Relaxed structures from a DFT study of an adlayer of hfac on Cu(111)

They can include metastable forms and reference structures, such as a clean host or a free molecule. Learned potentials proposed many of the starting structures, and made any amorphous part.

A slab (C10Cu100F12H2O4), relaxed in rev-vdW-DF2 with the first 50 atoms held:
128
Lattice="12.7551 0 0 -6.3776 11.0463 0 0 0 27.5" pbc="T T F"
Cu 1.275 0.736 6
Cu 3.826 0.736 6
Cu 6.378 0.736 6
Cu 8.929 0.736 6
Cu 11.48 0.736 6
Cu 0 2.946 6
Cu 2.551 2.946 6
Cu 5.102 2.946 6
Cu 7.653 2.946 6
Cu 10.204 2.946 6
Cu -1.276 5.155 6
Cu 1.275 5.155 6
Cu 3.826 5.155 6
Cu 6.378 5.155 6
Cu 8.929 5.155 6
Cu -2.551 7.364 6
Cu 0 7.364 6
Cu 2.551 7.364 6
Cu 5.102 7.364 6
Cu 7.653 7.364 6
Cu -3.827 9.573 6
Cu -1.276 9.573 6
Cu 1.275 9.573 6
Cu 3.826 9.573 6
Cu 6.378 9.573 6
Cu 0 0 8.083
Cu 2.551 0 8.083
Cu 5.102 0 8.083
Cu 7.653 0 8.083
Cu 10.204 0 8.083
Cu -1.276 2.209 8.083
Cu 1.276 2.209 8.083
Cu 3.826 2.209 8.083
Cu 6.378 2.209 8.083
Cu 8.929 2.209 8.083
Cu -2.551 4.418 8.083
Cu 0 4.418 8.083
Cu 2.551 4.418 8.083
Cu 5.102 4.418 8.083
Cu 7.653 4.418 8.083
Cu -3.827 6.628 8.083
Cu -1.276 6.628 8.083
Cu 1.275 6.628 8.083
Cu 3.826 6.628 8.083
Cu 6.378 6.628 8.083
Cu -5.102 8.837 8.083
Cu -2.551 8.837 8.083
Cu 0 8.837 8.083
Cu 2.551 8.837 8.083
Cu 5.102 8.837 8.083
Cu -0.013 1.479 10.13
Cu 7.654 1.477 10.136
Cu 10.198 1.472 10.135
Cu 1.274 3.683 10.143
Cu 6.373 3.684 10.141
Cu 8.924 3.694 10.15
Cu 2.549 5.893 10.147
Cu 5.097 5.894 10.147
Cu -1.276 8.1 10.148
Cu 3.824 8.104 10.145
Cu 0.007 10.316 10.136
Cu 2.554 10.313 10.137
Cu 5.094 10.314 10.132
Cu 2.558 1.469 10.163
Cu 5.089 1.468 10.171
Cu -1.285 3.695 10.154
Cu 3.824 3.686 10.151
Cu -2.559 5.897 10.172
Cu -0.014 5.895 10.172
Cu 7.658 5.906 10.189
Cu -3.829 8.107 10.202
Cu 1.269 8.099 10.156
Cu 6.387 8.092 10.165
Cu -5.097 10.304 10.153
Cu -2.56 10.312 10.175
Cu -1.205 9.617 12.15
Cu 8.926 0.735 12.21
Cu 11.463 0.737 12.213
Cu 1.222 0.773 12.163
Cu 6.398 0.753 12.205
Cu 0.001 2.944 12.203
Cu 7.632 2.93 12.193
Cu 10.198 2.893 12.174
Cu 2.544 2.962 12.209
Cu 5.099 2.96 12.215
Cu -1.229 5.129 12.228
Cu 1.296 5.147 12.216
Cu 6.342 5.144 12.209
Cu 8.873 5.125 12.223
Cu 3.82 5.157 12.216
Cu -2.535 7.379 12.185
Cu 0.066 7.366 12.231
Cu 2.564 7.366 12.215
Cu 5.073 7.364 12.206
Cu -3.867 9.598 12.237
Cu 1.309 9.592 12.199
Cu 3.818 9.579 12.21
Cu 6.324 9.6 12.171
Cu 3.841 0.786 12.271
Cu 7.595 7.361 12.295
O -2.617 5.15 13.91
O -1.362 7.732 13.925
O -3.189 10.572 13.979
O -4.497 8.012 14.154
C -2.619 5.365 15.168
C -1.351 7.477 15.176
C -4.914 8.522 15.236
C -3.669 10.658 15.158
F 8.282 3.889 15.431
F 5.523 8.037 15.443
F 2.139 1.891 15.491
F 4.261 1.376 15.582
F -0.733 9.733 15.654
C -1.989 6.42 15.833
F 6.92 6.398 15.815
F 0.825 8.205 15.755
C -4.497 9.737 15.804
C 3.026 0.934 15.885
F 10.252 3.167 16.034
C 9.449 4.262 15.995
C 6.739 7.725 15.969
C -0.487 8.449 16.002
H -4.866 9.993 16.795
H -1.977 6.409 16.921
F 2.936 0.822 17.227
F 9.202 4.638 17.267
F 6.693 7.99 17.293
F -0.688 8.335 17.331

A slab (C10Cu100F12H2O4), relaxed in rev-vdW-DF2 with the first 50 atoms held:
128
Lattice="12.7551 0 0 -6.3776 11.0463 0 0 0 27.5" pbc="T T F"
Cu 1.275 0.736 6
Cu 3.826 0.736 6
Cu 6.378 0.736 6
Cu 8.929 0.736 6
Cu 11.48 0.736 6
Cu 0 2.946 6
Cu 2.551 2.946 6
Cu 5.102 2.946 6
Cu 7.653 2.946 6
Cu 10.204 2.946 6
Cu -1.276 5.155 6
Cu 1.275 5.155 6
Cu 3.826 5.155 6
Cu 6.378 5.155 6
Cu 8.929 5.155 6
Cu -2.551 7.364 6
Cu 0 7.364 6
Cu 2.551 7.364 6
Cu 5.102 7.364 6
Cu 7.653 7.364 6
Cu -3.827 9.573 6
Cu -1.276 9.573 6
Cu 1.275 9.573 6
Cu 3.826 9.573 6
Cu 6.378 9.573 6
Cu 0 0 8.083
Cu 2.551 0 8.083
Cu 5.102 0 8.083
Cu 7.653 0 8.083
Cu 10.204 0 8.083
Cu -1.276 2.209 8.083
Cu 1.276 2.209 8.083
Cu 3.826 2.209 8.083
Cu 6.378 2.209 8.083
Cu 8.929 2.209 8.083
Cu -2.551 4.418 8.083
Cu 0 4.418 8.083
Cu 2.551 4.418 8.083
Cu 5.102 4.418 8.083
Cu 7.653 4.418 8.083
Cu -3.827 6.628 8.083
Cu -1.276 6.628 8.083
Cu 1.275 6.628 8.083
Cu 3.826 6.628 8.083
Cu 6.378 6.628 8.083
Cu -5.102 8.837 8.083
Cu -2.551 8.837 8.083
Cu 0 8.837 8.083
Cu 2.551 8.837 8.083
Cu 5.102 8.837 8.083
Cu -0.005 1.469 10.144
Cu 5.097 1.467 10.138
Cu 7.657 1.468 10.139
Cu 10.202 1.47 10.141
Cu 6.378 3.682 10.134
Cu -0.018 5.902 10.149
Cu -3.82 8.104 10.149
Cu -5.106 10.312 10.137
Cu -2.559 10.314 10.137
Cu 0 10.31 10.141
Cu 2.551 10.306 10.14
Cu 5.1 10.313 10.148
Cu 2.549 1.49 10.174
Cu -1.276 3.692 10.156
Cu 1.283 3.672 10.158
Cu 3.82 3.692 10.189
Cu 8.931 3.698 10.171
Cu -2.558 5.894 10.185
Cu 2.566 5.887 10.157
Cu 5.091 5.895 10.177
Cu 7.666 5.894 10.164
Cu -1.281 8.096 10.159
Cu 1.256 8.099 10.151
Cu 3.835 8.1 10.158
Cu 6.362 8.097 10.155
Cu 1.257 5.165 12.146
Cu 1.261 0.727 12.211
Cu 3.83 0.731 12.204
Cu 6.385 0.728 12.213
Cu 8.93 0.73 12.209
Cu 11.476 0.731 12.214
Cu -0.009 2.923 12.207
Cu 5.148 2.905 12.17
Cu 7.659 2.905 12.196
Cu 10.208 2.907 12.196
Cu -1.267 5.088 12.218
Cu 6.404 5.116 12.155
Cu -2.597 7.431 12.214
Cu 0.026 7.406 12.233
Cu 2.528 7.398 12.174
Cu 7.646 7.402 12.178
Cu -3.839 9.604 12.21
Cu -1.278 9.613 12.187
Cu 1.277 9.597 12.206
Cu 3.818 9.595 12.211
Cu 6.378 9.6 12.209
Cu 2.52 2.904 12.279
Cu 3.819 5.167 12.262
Cu 8.932 5.151 12.278
Cu 5.115 7.425 12.257
O -1.328 6.625 13.828
O 3.232 3.914 14.02
O 4.872 6.203 13.985
O 8.853 5.124 14.287
C -1.415 6.643 15.117
C 3.055 4.278 15.225
C 4.535 6.242 15.213
F 0.933 6.94 15.383
F 0.757 3.772 15.518
C 9.219 5.373 15.456
F -0.326 8.726 15.451
F 4.47 8.581 15.601
F 6.421 7.602 15.726
F 2.182 2.14 15.808
C -0.271 7.415 15.796
C 3.683 5.35 15.872
C -2.4 6.084 15.913
C 1.996 3.462 15.993
C 5.103 7.445 15.99
F 7.059 4.563 16.105
C 8.313 4.759 16.557
F 8.81 3.553 16.933
H 3.467 5.52 16.923
H -2.292 6.198 16.989
F -0.297 7.341 17.141
F 1.998 3.708 17.319
F 4.956 7.326 17.325
F 8.24 5.536 17.662

A slab (C15Cu100F18H3O6), relaxed in rev-vdW-DF2 with the first 50 atoms held:
142
Lattice="12.7551 0 0 -6.3776 11.0463 0 0 0 27.5" pbc="T T F"
Cu 1.275 0.736 6
Cu 3.826 0.736 6
Cu 6.378 0.736 6
Cu 8.929 0.736 6
Cu 11.48 0.736 6
Cu 0 2.946 6
Cu 2.551 2.946 6
Cu 5.102 2.946 6
Cu 7.653 2.946 6
Cu 10.204 2.946 6
Cu -1.276 5.155 6
Cu 1.275 5.155 6
Cu 3.826 5.155 6
Cu 6.378 5.155 6
Cu 8.929 5.155 6
Cu -2.551 7.364 6
Cu 0 7.364 6
Cu 2.551 7.364 6
Cu 5.102 7.364 6
Cu 7.653 7.364 6
Cu -3.827 9.573 6
Cu -1.276 9.573 6
Cu 1.275 9.573 6
Cu 3.826 9.573 6
Cu 6.378 9.573 6
Cu 0 0 8.083
Cu 2.551 0 8.083
Cu 5.102 0 8.083
Cu 7.653 0 8.083
Cu 10.204 0 8.083
Cu -1.276 2.209 8.083
Cu 1.276 2.209 8.083
Cu 3.826 2.209 8.083
Cu 6.378 2.209 8.083
Cu 8.929 2.209 8.083
Cu -2.551 4.418 8.083
Cu 0 4.418 8.083
Cu 2.551 4.418 8.083
Cu 5.102 4.418 8.083
Cu 7.653 4.418 8.083
Cu -3.827 6.628 8.083
Cu -1.276 6.628 8.083
Cu 1.275 6.628 8.083
Cu 3.826 6.628 8.083
Cu 6.378 6.628 8.083
Cu -5.102 8.837 8.083
Cu -2.551 8.837 8.083
Cu 0 8.837 8.083
Cu 2.551 8.837 8.083
Cu 5.102 8.837 8.083
Cu -0.001 1.472 10.136
Cu 10.198 1.47 10.141
Cu -1.281 3.683 10.13
Cu 5.087 5.894 10.143
Cu 7.665 5.89 10.148
Cu 6.37 8.105 10.126
Cu -5.105 10.307 10.137
Cu -2.558 10.32 10.149
Cu -0.01 10.309 10.127
Cu 2.546 10.308 10.139
Cu 5.097 10.308 10.141
Cu 2.55 1.482 10.151
Cu 5.087 1.482 10.158
Cu 7.654 1.485 10.157
Cu 1.283 3.699 10.182
Cu 3.824 3.695 10.173
Cu 6.372 3.674 10.175
Cu 8.926 3.689 10.166
Cu -2.566 5.902 10.175
Cu 0.018 5.888 10.156
Cu 2.546 5.896 10.227
Cu -3.815 8.101 10.159
Cu -1.3 8.096 10.155
Cu 1.282 8.096 10.154
Cu 3.802 8.094 10.171
Cu -1.265 5.129 12.14
Cu 1.248 0.717 12.188
Cu 3.818 0.686 12.208
Cu 6.38 0.72 12.19
Cu 8.935 0.72 12.198
Cu 11.479 0.723 12.215
Cu -0.017 2.912 12.192
Cu 2.506 2.928 12.197
Cu 5.152 2.941 12.228
Cu 7.652 2.895 12.247
Cu 10.245 2.904 12.174
Cu 3.841 5.165 12.232
Cu 6.394 5.185 12.152
Cu 8.923 5.176 12.235
Cu -0.034 7.391 12.158
Cu 5.122 7.415 12.174
Cu 7.624 7.4 12.166
Cu -3.848 9.586 12.205
Cu -1.281 9.588 12.202
Cu 1.252 9.606 12.171
Cu 3.83 9.604 12.199
Cu 6.37 9.586 12.207
Cu 1.246 5.172 12.313
Cu -2.562 7.411 12.295
Cu 2.52 7.406 12.293
O 3.757 2.554 13.857
O 8.675 3.934 13.93
O 4.608 5.354 14.114
O -2.807 6.478 14.136
O 1.26 4.94 14.308
O 2.537 7.636 14.281
C 3.584 2.734 15.122
C 8.472 4.179 15.172
C -3.411 6.48 15.248
C 1.692 7.778 15.21
F 0.852 10.005 15.215
F 1.792 1.184 15.319
F -1.072 3.872 15.27
C 4.428 5.051 15.323
C 0.661 5.518 15.265
F 6.756 2.539 15.378
F -4.307 8.67 15.413
F 3.821 0.43 15.627
C 0.765 6.844 15.699
C 3.01 1.496 15.833
C 8.693 5.382 15.838
F 5.486 7.155 15.77
F 2.928 9.726 15.844
F 8.798 1.947 15.887
C 7.917 2.97 15.945
C 3.893 3.863 15.861
F -2.197 8.417 15.93
C 1.705 9.172 15.888
C -3.411 7.83 15.999
C -0.236 4.564 16.087
C 4.864 6.123 16.356
H 0.154 7.147 16.545
F 0.528 3.66 16.744
H 3.749 3.817 16.94
H 8.361 5.47 16.869
F -1.003 5.197 17.006
F 3.79 6.6 17.035
F 2.87 1.661 17.161
F 7.665 3.236 17.241
F 1.3 9.141 17.175
F 5.71 5.588 17.276
F -3.746 7.71 17.299

A slab (C15Cu100F18H3O6), relaxed in rev-vdW-DF2 with the first 50 atoms held:
142
Lattice="12.7551 0 0 -6.3776 11.0463 0 0 0 27.5" pbc="T T F"
Cu 1.275 0.736 6
Cu 3.826 0.736 6
Cu 6.378 0.736 6
Cu 8.929 0.736 6
Cu 11.48 0.736 6
Cu 0 2.946 6
Cu 2.551 2.946 6
Cu 5.102 2.946 6
Cu 7.653 2.946 6
Cu 10.204 2.946 6
Cu -1.276 5.155 6
Cu 1.275 5.155 6
Cu 3.826 5.155 6
Cu 6.378 5.155 6
Cu 8.929 5.155 6
Cu -2.551 7.364 6
Cu 0 7.364 6
Cu 2.551 7.364 6
Cu 5.102 7.364 6
Cu 7.653 7.364 6
Cu -3.827 9.573 6
Cu -1.276 9.573 6
Cu 1.275 9.573 6
Cu 3.826 9.573 6
Cu 6.378 9.573 6
Cu 0 0 8.083
Cu 2.551 0 8.083
Cu 5.102 0 8.083
Cu 7.653 0 8.083
Cu 10.204 0 8.083
Cu -1.276 2.209 8.083
Cu 1.276 2.209 8.083
Cu 3.826 2.209 8.083
Cu 6.378 2.209 8.083
Cu 8.929 2.209 8.083
Cu -2.551 4.418 8.083
Cu 0 4.418 8.083
Cu 2.551 4.418 8.083
Cu 5.102 4.418 8.083
Cu 7.653 4.418 8.083
Cu -3.827 6.628 8.083
Cu -1.276 6.628 8.083
Cu 1.275 6.628 8.083
Cu 3.826 6.628 8.083
Cu 6.378 6.628 8.083
Cu -5.102 8.837 8.083
Cu -2.551 8.837 8.083
Cu 0 8.837 8.083
Cu 2.551 8.837 8.083
Cu 5.102 8.837 8.083
Cu -0.002 1.47 10.138
Cu 2.548 1.472 10.136
Cu 5.098 1.468 10.128
Cu 7.645 1.476 10.126
Cu 10.202 1.472 10.135
Cu -1.277 3.677 10.139
Cu 1.275 3.683 10.143
Cu 6.37 3.687 10.144
Cu 0.005 5.892 10.135
Cu -1.292 8.097 10.147
Cu -0.005 10.313 10.12
Cu 3.824 3.694 10.15
Cu 8.929 3.696 10.165
Cu -2.562 5.892 10.157
Cu 2.559 5.912 10.193
Cu 5.095 5.903 10.163
Cu 7.652 5.894 10.164
Cu -3.83 8.111 10.167
Cu 1.292 8.093 10.159
Cu 3.817 8.109 10.221
Cu 6.365 8.105 10.169
Cu -5.105 10.296 10.187
Cu -2.567 10.308 10.155
Cu 2.559 10.304 10.153
Cu 5.094 10.297 10.19
Cu 6.369 0.739 12.196
Cu 1.272 0.772 12.194
Cu 3.832 0.761 12.188
Cu 8.904 0.775 12.158
Cu 11.481 0.78 12.195
Cu 0.002 2.945 12.214
Cu 2.538 2.93 12.204
Cu 5.1 2.902 12.181
Cu 7.647 2.921 12.205
Cu 10.214 2.937 12.205
Cu -1.247 5.128 12.17
Cu 1.255 5.131 12.203
Cu 3.789 5.09 12.217
Cu 6.406 5.091 12.191
Cu -2.498 7.375 12.207
Cu -0.017 7.357 12.177
Cu 5.086 7.373 12.216
Cu 7.647 7.358 12.159
Cu -1.247 9.588 12.176
Cu 1.227 9.6 12.166
Cu 8.941 5.086 12.255
Cu 2.5 7.379 12.32
Cu -3.79 9.601 12.258
Cu 3.766 9.62 12.287
Cu 6.382 9.637 12.252
O 5.142 5.817 13.803
O -3.609 6.541 13.846
O 6.267 8.39 13.974
O -3.519 9.444 14.242
O 2.505 7.237 14.338
O 3.728 9.958 14.277
C 5.132 5.932 15.085
C -3.314 6.601 15.104
C 5.987 8.238 15.202
C 2.83 10.116 15.154
F 8.053 1.157 15.286
F -2.365 4.427 15.281
F 0.234 6.073 15.294
C 1.859 7.832 15.252
C -3.023 9.051 15.325
F 3.43 4.291 15.365
F 10.225 1.211 15.529
F 6.518 10.56 15.463
F 5.503 3.645 15.569
F 8.239 4.623 15.619
C 1.91 9.176 15.638
F -1.171 10.487 15.661
C 9.127 0.483 15.794
C 4.647 4.669 15.817
C 9.435 5.235 15.807
C 5.509 7.059 15.806
C -2.97 7.73 15.827
F 3.234 0.248 16.146
C 0.958 6.894 16.094
C 6.227 9.444 16.142
C -2.395 10.179 16.182
H 1.249 9.496 16.441
F 1.723 6.117 16.895
H 5.389 7.045 16.888
H -2.653 7.595 16.857
F 0.083 7.559 16.887
F 5.147 9.682 16.925
F 7.266 9.178 16.983
F 8.966 0.43 17.134
F 9.653 5.321 17.133
F 4.571 4.834 17.151
F -2.212 9.83 17.473

A slab (C15Cu100F18H3O6), relaxed in rev-vdW-DF2 with the first 50 atoms held:
142
Lattice="12.7551 0 0 -6.3776 11.0463 0 0 0 27.5" pbc="T T F"
Cu 1.275 0.736 6
Cu 3.826 0.736 6
Cu 6.378 0.736 6
Cu 8.929 0.736 6
Cu 11.48 0.736 6
Cu 0 2.946 6
Cu 2.551 2.946 6
Cu 5.102 2.946 6
Cu 7.653 2.946 6
Cu 10.204 2.946 6
Cu -1.276 5.155 6
Cu 1.275 5.155 6
Cu 3.826 5.155 6
Cu 6.378 5.155 6
Cu 8.929 5.155 6
Cu -2.551 7.364 6
Cu 0 7.364 6
Cu 2.551 7.364 6
Cu 5.102 7.364 6
Cu 7.653 7.364 6
Cu -3.827 9.573 6
Cu -1.276 9.573 6
Cu 1.275 9.573 6
Cu 3.826 9.573 6
Cu 6.378 9.573 6
Cu 0 0 8.083
Cu 2.551 0 8.083
Cu 5.102 0 8.083
Cu 7.653 0 8.083
Cu 10.204 0 8.083
Cu -1.276 2.209 8.083
Cu 1.276 2.209 8.083
Cu 3.826 2.209 8.083
Cu 6.378 2.209 8.083
Cu 8.929 2.209 8.083
Cu -2.551 4.418 8.083
Cu 0 4.418 8.083
Cu 2.551 4.418 8.083
Cu 5.102 4.418 8.083
Cu 7.653 4.418 8.083
Cu -3.827 6.628 8.083
Cu -1.276 6.628 8.083
Cu 1.275 6.628 8.083
Cu 3.826 6.628 8.083
Cu 6.378 6.628 8.083
Cu -5.102 8.837 8.083
Cu -2.551 8.837 8.083
Cu 0 8.837 8.083
Cu 2.551 8.837 8.083
Cu 5.102 8.837 8.083
Cu 0.001 1.466 10.133
Cu 2.546 1.471 10.139
Cu 7.647 1.473 10.131
Cu 6.364 8.101 10.144
Cu -5.105 10.306 10.137
Cu -2.554 10.311 10.134
Cu 2.543 10.302 10.145
Cu 5.101 10.318 10.13
Cu 5.091 1.492 10.168
Cu 10.203 1.485 10.16
Cu -1.287 3.681 10.153
Cu 1.268 3.696 10.151
Cu 3.831 3.685 10.176
Cu 6.35 3.684 10.174
Cu 8.934 3.685 10.153
Cu -2.559 5.903 10.163
Cu -0.006 5.892 10.161
Cu 2.538 5.899 10.184
Cu 5.091 5.897 10.158
Cu 7.645 5.885 10.161
Cu -3.812 8.097 10.159
Cu -1.284 8.092 10.175
Cu 1.268 8.105 10.159
Cu 3.819 8.095 10.166
Cu 0.005 10.304 10.152
Cu 1.264 0.726 12.212
Cu 3.798 0.715 12.195
Cu 6.372 0.737 12.192
Cu 8.925 0.741 12.186
Cu 11.487 0.732 12.212
Cu -0.005 2.898 12.181
Cu 2.521 2.906 12.184
Cu 7.64 2.917 12.165
Cu 10.195 2.889 12.245
Cu -1.278 5.127 12.163
Cu 1.27 5.085 12.241
Cu 3.787 5.132 12.211
Cu 6.392 5.15 12.205
Cu 8.876 5.173 12.198
Cu -0.025 7.375 12.188
Cu 2.569 7.374 12.207
Cu 5.114 7.414 12.23
Cu 7.643 7.399 12.171
Cu -3.845 9.595 12.199
Cu -1.296 9.611 12.186
Cu 1.247 9.631 12.23
Cu 3.866 9.616 12.173
Cu 6.383 9.594 12.204
Cu 5.096 2.93 12.296
Cu -2.582 7.381 12.278
O 10.038 4.431 13.866
O 5.131 5.845 13.882
O 1.875 8.581 13.921
O 0.714 6.043 13.982
O 4.845 2.885 14.307
O -2.251 7.312 14.267
C 9.701 4.555 15.104
C 5.395 5.733 15.143
F 8.15 2.756 15.155
C 1.075 6.119 15.203
F 6.934 7.544 15.245
C 1.727 8.471 15.184
C -2.689 6.992 15.401
C 5.037 3.288 15.473
F 2.056 3.983 15.461
F 10.24 2.295 15.603
F 4.825 8 15.593
F 3.028 10.417 15.62
F 0.852 10.62 15.632
C 9.28 3.229 15.761
F -0.101 4.12 15.774
C 5.786 7.067 15.802
F -3.32 9.245 15.841
C 5.358 4.594 15.925
C -3.088 5.718 15.86
C 1.466 7.282 15.872
C 1.066 4.777 15.956
C 1.877 9.792 15.956
F 4.575 1.019 16.088
C -2.729 8.172 16.404
C 4.891 2.218 16.592
F -1.462 8.527 16.741
H 9.339 5.637 16.893
H 5.558 4.71 16.989
H 1.555 7.267 16.955
F 9.014 3.343 17.076
F 5.989 6.973 17.13
F 6.048 2.098 17.291
F 1.269 4.912 17.281
F 1.868 9.621 17.293
F 3.923 2.58 17.472
F -3.39 7.881 17.546

A slab (C15Cu100F18H3O6), relaxed in rev-vdW-DF2 with the first 50 atoms held:
142
Lattice="12.7551 0 0 -6.3776 11.0463 0 0 0 27.5" pbc="T T F"
Cu 1.275 0.736 6
Cu 3.826 0.736 6
Cu 6.378 0.736 6
Cu 8.929 0.736 6
Cu 11.48 0.736 6
Cu 0 2.946 6
Cu 2.551 2.946 6
Cu 5.102 2.946 6
Cu 7.653 2.946 6
Cu 10.204 2.946 6
Cu -1.276 5.155 6
Cu 1.275 5.155 6
Cu 3.826 5.155 6
Cu 6.378 5.155 6
Cu 8.929 5.155 6
Cu -2.551 7.364 6
Cu 0 7.364 6
Cu 2.551 7.364 6
Cu 5.102 7.364 6
Cu 7.653 7.364 6
Cu -3.827 9.573 6
Cu -1.276 9.573 6
Cu 1.275 9.573 6
Cu 3.826 9.573 6
Cu 6.378 9.573 6
Cu 0 0 8.083
Cu 2.551 0 8.083
Cu 5.102 0 8.083
Cu 7.653 0 8.083
Cu 10.204 0 8.083
Cu -1.276 2.209 8.083
Cu 1.276 2.209 8.083
Cu 3.826 2.209 8.083
Cu 6.378 2.209 8.083
Cu 8.929 2.209 8.083
Cu -2.551 4.418 8.083
Cu 0 4.418 8.083
Cu 2.551 4.418 8.083
Cu 5.102 4.418 8.083
Cu 7.653 4.418 8.083
Cu -3.827 6.628 8.083
Cu -1.276 6.628 8.083
Cu 1.275 6.628 8.083
Cu 3.826 6.628 8.083
Cu 6.378 6.628 8.083
Cu -5.102 8.837 8.083
Cu -2.551 8.837 8.083
Cu 0 8.837 8.083
Cu 2.551 8.837 8.083
Cu 5.102 8.837 8.083
Cu -0.004 1.478 10.121
Cu -1.282 3.681 10.136
Cu 1.269 3.683 10.13
Cu 3.825 3.676 10.138
Cu 6.38 3.669 10.148
Cu -2.551 5.889 10.133
Cu -0.007 5.883 10.132
Cu 5.099 5.885 10.13
Cu 7.66 5.892 10.139
Cu 1.277 8.099 10.147
Cu 6.382 8.101 10.135
Cu 5.087 10.306 10.148
Cu 2.56 1.468 10.158
Cu 5.095 1.458 10.197
Cu 7.646 1.462 10.211
Cu 10.188 1.47 10.162
Cu 8.914 3.673 10.161
Cu 2.542 5.904 10.163
Cu -3.824 8.118 10.17
Cu -1.279 8.116 10.151
Cu 3.814 8.099 10.157
Cu -5.082 10.303 10.16
Cu -2.557 10.32 10.221
Cu -0.008 10.323 10.171
Cu 2.549 10.321 10.168
Cu 1.272 9.537 12.148
Cu 11.514 0.748 12.181
Cu 1.221 0.755 12.169
Cu -0.009 2.953 12.199
Cu 2.512 2.986 12.177
Cu 5.054 3.002 12.183
Cu 7.701 3.01 12.234
Cu 10.229 2.969 12.198
Cu -1.278 5.142 12.211
Cu 1.252 5.14 12.206
Cu 3.826 5.161 12.192
Cu 6.379 5.178 12.184
Cu 8.939 5.17 12.205
Cu -2.545 7.318 12.186
Cu -0.014 7.312 12.177
Cu 5.13 7.341 12.165
Cu 7.646 7.342 12.194
Cu -1.291 9.498 12.233
Cu 3.886 9.574 12.208
Cu 6.371 9.566 12.175
Cu 6.366 0.706 12.251
Cu 8.995 0.733 12.27
Cu 3.74 0.762 12.291
Cu 2.54 7.293 12.25
Cu -3.851 9.561 12.301
O 6.559 2.159 13.832
O 2.8 8.702 13.846
O -0.318 10.399 13.967
O 9.172 0.558 14.294
O 3.561 1.028 14.293
O -3.817 9.264 14.288
C 6.535 2.029 15.109
F 2.782 3.473 15.084
C 3.096 8.743 15.101
C 2.657 1.08 15.178
F 3.992 6.545 15.247
F 6.449 8.227 15.228
C -4.488 9.766 15.237
C -0.346 10.664 15.207
C 9.748 0.148 15.334
F 10.788 2.293 15.509
F 7.98 3.866 15.524
F 5.83 4.254 15.514
F -0.922 8.356 15.475
C 1.818 0.058 15.646
F 1.855 6.795 15.628
C 6.289 0.857 15.816
C 3.068 7.374 15.797
C 3.461 9.871 15.819
C 2.57 2.435 15.928
C 6.775 3.348 15.865
C 7.444 8.72 16.026
C 10.34 1.257 16.242
C -0.691 9.489 16.152
F 8.218 7.682 16.392
H 1.145 0.3 16.465
F 1.381 2.634 16.531
H 3.83 9.729 16.833
H 6.263 0.909 16.903
F 3.535 2.49 16.884
F -1.79 9.776 16.893
F 11.368 0.807 17.001
F 0.332 9.264 17.017
F 9.385 1.722 17.089
F 3.316 7.45 17.118
F 6.853 9.217 17.135
F 6.741 3.204 17.202
